Relaxed point defects in Zr27C26 (Fm-3m)

Each is one defect in a periodic cell, named by the atoms that it adds and removes. Nearby atoms may have rearranged, and its site needn't be the most stable one. Unless it was free, the lattice is the bulk crystal's, which may come from another functional.

One interstitial H atom (C26HZr27), relaxed in r2SCAN with the lattice free:
54
Lattice="7.0689 0 -7.0689 -7.0689 -7.0689 0 0 7.0689 -7.0689" pbc="T T T"
Zr 2.349 2.354 -11.791
Zr 4.71 4.715 -11.791
Zr -0.005 0 -11.684
C -0.005 0 -9.458
Zr -0.005 -2.357 -9.433
C 2.349 -2.355 -9.431
Zr -2.362 0 -9.433
Zr 2.352 0 -9.433
Zr -0.005 2.357 -9.433
C 2.349 2.355 -9.431
Zr 4.71 2.354 -9.43
Zr 2.349 4.715 -9.43
C 4.709 4.714 -9.431
Zr -0.005 -4.608 -7.076
Zr -2.362 -2.357 -7.076
C -0.005 -2.382 -7.076
Zr 2.352 -2.357 -7.076
Zr -4.613 0 -7.076
C -2.388 0 -7.076
Zr -0.005 0 -7.076
C 2.377 0 -7.076
Zr 4.603 0 -7.076
C 4.718 2.346 -7.076
Zr -2.362 2.357 -7.076
C -0.005 2.382 -7.076
Zr 2.352 2.357 -7.076
Zr -0.005 4.608 -7.076
C 2.34 4.723 -7.076
Zr -2.359 -4.715 -4.722
C -0.005 -4.723 -4.731
Zr -4.72 -2.354 -4.722
C -2.36 -2.355 -4.721
Zr -0.005 -2.357 -4.719
C 2.349 -2.355 -4.721
C -4.729 0 -4.731
Zr -2.362 0 -4.719
C -0.005 0 -4.694
Zr 2.352 0 -4.719
C 4.718 0 -4.731
C -2.36 2.355 -4.721
Zr -0.005 2.357 -4.719
C 2.349 2.355 -4.721
C -0.005 4.723 -4.731
Zr -0.005 0 -2.468
Zr -4.72 -4.715 -2.361
C -2.36 -4.714 -2.362
Zr -2.359 -2.354 -2.361
C -0.005 -2.345 -2.353
C -2.351 0 -2.353
C 2.34 0 -2.353
C -0.005 2.346 -2.353
C -4.729 -4.723 -0.007
C -2.351 -2.345 -0.007
H -0.005 0 -0.007
